Relaxed structures from a DFT study of a regular O atom near the interface of amorphous HfO2 on amorphous In3GaZn2O8

They can include metastable forms and reference structures, such as a clean host or a free molecule. Learned potentials proposed many of the starting structures, and made any amorphous part.

A reaction's end (Ga10HHf40In30O160Zn20, charge +1), relaxed in HSE06:
261
Lattice="11 0 0 0 11 0 0 0 26.6804" pbc="T T T"
In 1.707 9.253 0.24
O 4.383 5.777 0.332
O 5.118 10.969 0.509
O 3.442 8.267 0.699
Ga 0.829 4.082 0.751
In 9.627 1.812 0.937
O 10.518 5.422 0.919
Zn 5.149 1.83 1.11
O 0.329 7.84 1.146
Zn 6.787 7.068 1.215
O 7.05 5.142 1.397
O 8.745 7.352 1.55
O 7.496 9.728 1.603
In 9.75 9.389 1.77
In 1.931 0.971 1.935
O 0.627 2.606 1.925
O 0.76 10.234 1.899
O 1.939 5.088 1.954
In 4.751 9.507 1.95
In 3.651 6.515 2.097
H 7.239 9.003 2.183
O 3.611 2.156 2.429
In 8.907 5.283 2.357
Ga 0.727 6.481 2.395
O 9.288 0.397 2.47
Zn 5.919 4.088 2.505
Zn 7.279 0.458 2.57
O 6.456 2.264 2.581
O 5.414 7.618 2.681
O 9.197 3.216 2.75
O 3.117 10.434 2.95
O 2.119 7.392 3.231
Zn 3.026 3.815 3.26
O 4.603 5.054 3.445
O 5.749 10.644 3.562
O 10.486 6.013 3.651
In 1.538 9.273 3.72
Zn 4.231 0.857 3.871
O 10.271 9.11 3.878
Zn 7.84 2.549 4.021
In 0.024 3.334 4.005
O 7.878 5.626 4.227
O 0.673 1.272 4.318
In 9.941 0.124 4.537
In 5.762 6.603 4.641
O 1.859 4.011 4.741
In 9.226 7.406 4.665
O 7.274 8.142 4.752
O 7.986 0.694 4.891
In 6.603 9.928 5.369
O 3.47 1.303 5.527
O 9.778 3.666 5.608
O 3.818 6.926 5.646
O 7.057 3.122 5.708
O 1.83 9.303 5.761
Ga 8.075 4.69 5.869
In 2.603 5.269 6.218
In 1.525 1.087 6.272
O 6.329 5.572 6.347
O 4.73 9.701 6.358
O 10.628 0.016 6.533
O 9.864 7.926 6.549
Ga 3.334 8.466 6.532
Zn 5.505 3.602 6.904
Ga 4.249 0.401 6.951
In 7.615 1.436 6.953
Zn 0.293 9.154 6.991
O 7.456 10.371 7.201
O 5.564 1.573 7.406
O 8.834 5.304 7.447
O 3.844 4.296 7.501
O 1.011 5.5 7.466
In 10.572 3.955 7.656
O 2.719 0.264 7.926
O 0.846 2.236 7.915
Ga 9.143 7.036 7.95
O 9.08 2.309 8.055
Zn 6.33 6.073 8.178
O 2.799 8.094 8.252
In 10.288 0.57 8.576
O 7.53 7.555 8.732
O 6.333 4.095 8.804
O 0.461 9.755 8.867
Zn 1.464 6.7 8.978
In 7.034 9.658 9.095
O 10.41 7.013 9.288
Zn 5.431 1.329 9.437
Zn 2.117 1.923 9.37
In 2.59 9.765 9.545
In 4.298 4.465 9.562
O 5.035 10.395 9.564
O 7.302 1.266 9.716
In 8.021 3.366 9.746
O 9.029 10.042 9.739
O 10.033 4.231 9.785
O 5.257 6.419 9.836
O 3.979 2.452 9.882
O 2.646 5.651 10.252
Ga 10.492 8.794 10.269
O 10.421 1.194 10.522
O 2.307 0.439 10.745
O 1.319 8.037 10.72
Ga 9.795 5.896 10.78
In 6.994 7.045 10.994
In 3.761 7.174 11.144
O 1.645 2.958 11.189
O 8.003 5.263 11.161
O 6.643 9.062 11.163
In 8.517 0.588 11.255
O 9.159 7.655 11.323
O 3.574 9.145 11.524
Ga 5.163 10.124 11.533
In 10.606 3.025 11.581
O 8.511 2.707 11.766
Zn 0.751 0.378 11.856
In 3.555 1.912 11.924
O 4.04 4.066 12.101
In 2.025 4.777 12.113
O 10.789 9.683 12.092
O 5.42 0.879 12.212
O 10.867 5.224 12.17
O 5.398 6.745 12.547
In 1.301 8.313 12.797
Zn 8.041 4.207 12.906
O 8.05 10.699 13.023
In 9.104 8.794 13.081
O 10.824 1.517 13.161
O 2.593 6.595 13.171
Ga 4.97 5.091 13.271
O 2.615 1.007 13.567
O 5.197 9.858 13.671
O 6.386 4.09 13.799
O 10.682 7.483 13.865
O 1.232 3.937 13.958
Zn 5.864 8.051 13.979
O 7.722 7.742 14.102
Hf 6.359 0.414 14.209
Zn 3.369 10.367 14.334
O 9.184 4.601 14.422
Hf 10.962 5.576 14.378
Zn 9.788 0.744 14.703
Hf 1.191 2.036 14.686
O 2.224 8.767 14.663
O 4.315 5.301 15.007
O 5.208 1.925 15.096
Hf 3.132 6.995 15.348
O 8.075 0.452 15.388
O 0.493 10.963 15.401
Zn 8.284 6.718 15.573
O 10.444 2.454 15.665
O 4.888 7.979 15.675
Hf 5.821 3.897 15.77
O 1.479 5.922 15.828
O 2.463 2.38 16.237
O 5.867 10.768 16.19
O 10.001 5.95 16.263
O 3.121 10.718 16.294
O 7.48 2.806 16.391
Hf 9.248 3.868 16.441
O 6.954 5.444 16.393
Hf 1.37 9.743 16.672
Hf 4.341 1.215 16.844
O 7.636 7.935 17.073
Hf 5.809 8.936 17.203
Hf 7.78 0.917 17.314
O 4.67 3.394 17.347
O 2.495 7.829 17.284
O 10.797 8.293 17.386
O 0.134 4.12 17.608
Hf 0.64 6.419 17.648
O 9.466 10.686 17.672
Hf 2.011 3.317 17.915
O 9.246 2.081 18.244
O 8.628 4.655 18.231
O 5.939 1.271 18.328
Hf 9.039 8.811 18.343
Hf 7.074 6.022 18.355
O 5.302 7.39 18.433
O 4.492 9.894 18.538
O 7.218 10.025 18.527
O 1.289 10.675 18.48
O 3.361 1.895 18.684
O 2.179 5.184 18.723
O 0.895 2.137 19.132
Hf 10.483 0.569 19.226
O 5.977 4.813 19.349
Hf 5.237 2.997 19.439
Hf 10.048 3.679 19.434
Hf 3.607 8.144 19.374
O 10.684 5.882 19.519
O 8.344 7.191 19.506
O 1.496 7.723 19.761
O 10.014 9.489 20.005
Hf 5.896 10.7 20.031
Hf 2.496 0.675 20.083
O 6.818 2.438 20.515
Hf 1.526 5.783 20.64
O 4.512 1.037 20.73
O 9.828 1.942 20.702
O 8.722 4.503 20.75
O 3.62 6.576 20.669
O 2.716 9.711 20.749
O 5.079 9.036 20.92
O 0.638 0.19 21.005
O 0.485 3.993 21.043
Hf 9.301 6.347 21.135
O 4.292 3.689 21.154
Hf 0.705 9.079 21.192
O 7.325 10.647 21.389
O 2.3 1.924 21.717
O 0.104 6.98 21.899
Hf 7.479 3.487 21.989
Hf 0.318 2.146 22.066
O 8.037 7.607 22.111
Hf 4.389 5.486 22.217
O 6.404 5.209 22.394
O 2.258 5.635 22.548
Hf 4.147 2.149 22.642
Hf 3.903 9.139 22.584
Hf 8.207 9.521 22.657
O 1.961 8.561 22.836
O 10.221 9.4 22.803
O 4.195 0.035 23.121
O 8.848 5.361 23.101
O 6.195 2.36 23.267
O 8.897 2.608 23.264
O 4.798 7.369 23.293
O 4.039 4.051 23.643
O 0.594 0.676 23.728
O 0.428 3.243 23.82
Hf 7.257 6.581 23.793
Hf 1.341 6.865 23.817
O 8.616 10.902 24.244
O 7.269 8.657 24.28
Hf 9.732 4.194 24.534
Hf 7.548 1.686 24.648
O 3.201 1.827 24.553
Hf 10.51 10.253 24.683
O 6.143 0.177 24.905
O 10.915 5.916 24.91
O 3.758 9.21 24.857
O 5.765 5.797 25.016
O 2.81 6.319 25.066
Hf 4.135 0.128 25.249
Hf 1.18 1.902 25.259
O 0.567 8.508 25.252
O 8.071 3.464 25.491
O 8.38 6.272 25.502
Hf 3.85 4.337 25.603
Hf 4.487 7.395 25.566
Hf 7.271 9.901 26.05
O 10.868 0.564 26.203
O 10.601 3.123 26.221
O 2.161 3.524 26.276
Zn 6.729 4.574 26.26
O 9.274 9.176 26.25
O 5.248 3.138 26.387
Hf 9.989 7.107 26.356
O 2.414 0.302 26.518
O 7.948 0.912 26.62
O 6.048 8.328 26.612
